Relaxed point defects in Ba4CuAsS3 (P63/mmc)

Each is one defect in a periodic cell, named by the atoms that it adds and removes. Nearby atoms may have rearranged, and its site needn't be the most stable one. Unless it was free, the lattice is the bulk crystal's, which may come from another functional.

One As vacancy (As13Ba56Cu14S42), relaxed in r2SCAN:
125
Lattice="-11.1573 3.865 0 -8.9258 -7.73 0 -2.2315 -3.865 31.6823" pbc="T T T"
S -8.927 -7.723 0.001
S -15.61 -3.86 0.002
S -11.144 -3.855 0.001
S -6.686 -3.869 0.001
S -13.382 0.005 0.011
S -8.921 0.007 0.001
S -4.457 0.001 0.002
Ba -13.366 -5.149 1.852
Ba -8.919 -5.148 1.873
Ba -15.613 -1.29 1.866
Ba -11.143 -1.28 1.866
Ba -6.694 -1.296 1.852
Ba -2.231 -1.279 1.867
Ba -8.926 2.595 1.852
S -6.686 1.293 3.728
S -11.135 -6.428 3.795
S -17.858 -2.565 3.796
S -13.349 -2.581 3.771
S -8.917 -2.587 3.795
S -4.479 -2.594 3.774
S -11.158 1.325 3.772
Ba -15.578 -3.876 5.566
Ba -13.381 0.006 5.607
Ba -8.92 0.042 5.566
Ba -4.482 -0.013 5.57
Ba -8.92 -7.728 5.656
Ba -11.15 -3.854 5.657
Ba -6.681 -3.861 5.656
Cu -11.5 -6.638 7.921
Cu -15.612 -6.435 7.92
As -17.828 -5.195 7.921
As -13.426 -5.138 7.92
Cu -17.474 -2.787 7.921
Cu -13.371 -2.575 7.92
Cu -4.462 -2.579 7.92
Cu -8.916 -2.147 7.921
As -15.563 -1.283 7.92
As -2.247 -1.324 7.92
As -11.174 -1.24 7.92
As -6.653 -1.246 7.921
Cu -11.153 1.304 7.92
Ba -8.92 -7.729 10.185
Ba -11.149 -3.855 10.184
Ba -6.682 -3.861 10.185
Ba -13.38 0.006 10.233
Ba -15.577 -3.877 10.275
Ba -8.92 0.042 10.275
Ba -4.482 -0.013 10.27
S -11.135 -6.428 12.047
S -6.7 -6.43 12.045
S -8.917 -2.587 12.046
S -15.612 -6.438 12.113
S -13.349 -2.581 12.068
S -4.48 -2.594 12.065
S -11.158 1.325 12.069
Ba -17.852 -5.136 13.989
Ba -13.366 -5.149 13.989
Ba -8.918 -5.149 13.968
Ba -15.613 -1.29 13.974
Ba -11.144 -1.281 13.975
Ba -6.694 -1.296 13.989
Ba -2.23 -1.28 13.975
S -13.382 -7.729 15.839
S -8.927 -7.723 15.84
S -15.61 -3.86 15.839
S -11.144 -3.855 15.84
S -6.685 -3.869 15.84
S -13.382 0.004 15.83
S -8.921 0.006 15.84
Ba -20.079 -6.438 17.734
Ba -15.614 -6.438 17.735
Ba -11.151 -6.436 17.737
Ba -6.689 -6.438 17.736
Ba -13.381 -2.57 17.734
Ba -8.918 -2.573 17.737
Ba -4.455 -2.575 17.734
S -11.152 -9.015 19.609
S -17.847 -5.151 19.608
S -13.384 -5.148 19.608
S -8.92 -5.149 19.61
S -15.614 -1.285 19.608
S -11.151 -1.284 19.609
S -6.687 -1.285 19.608
Ba -17.846 -7.727 21.493
Ba -13.383 -7.726 21.493
Ba -8.92 -7.727 21.493
Ba -15.615 -3.861 21.492
Ba -11.152 -3.861 21.493
Ba -6.688 -3.861 21.493
Ba -13.383 0.004 21.493
Cu -11.152 -9.015 23.762
As -20.078 -6.438 23.762
As -15.615 -6.438 23.762
As -11.152 -6.438 23.762
As -6.689 -6.438 23.762
Cu -17.846 -5.15 23.762
Cu -4.458 -5.15 23.762
Cu -13.384 -5.15 23.762
Cu -8.92 -5.15 23.762
As -13.383 -2.573 23.762
As -8.92 -2.573 23.762
As -4.458 -2.573 23.762
Cu -11.152 -1.285 23.762
Cu -6.689 -1.285 23.762
Ba -17.847 -7.726 26.031
Ba -13.384 -7.726 26.03
Ba -8.92 -7.726 26.03
Ba -15.615 -3.861 26.03
Ba -11.151 -3.862 26.031
Ba -6.689 -3.861 26.031
Ba -13.383 0.003 26.03
S -15.615 -9.013 27.915
S -11.152 -9.014 27.913
S -17.845 -5.15 27.915
S -13.383 -5.149 27.915
S -8.918 -5.15 27.915
S -4.458 -5.149 27.915
S -11.153 -1.286 27.916
Ba -13.383 -10.301 29.787
Ba -20.078 -6.438 29.787
Ba -15.613 -6.435 29.79
Ba -11.149 -6.438 29.787
Ba -6.687 -6.44 29.789
Ba -13.385 -2.572 29.789
Ba -8.919 -2.573 29.788
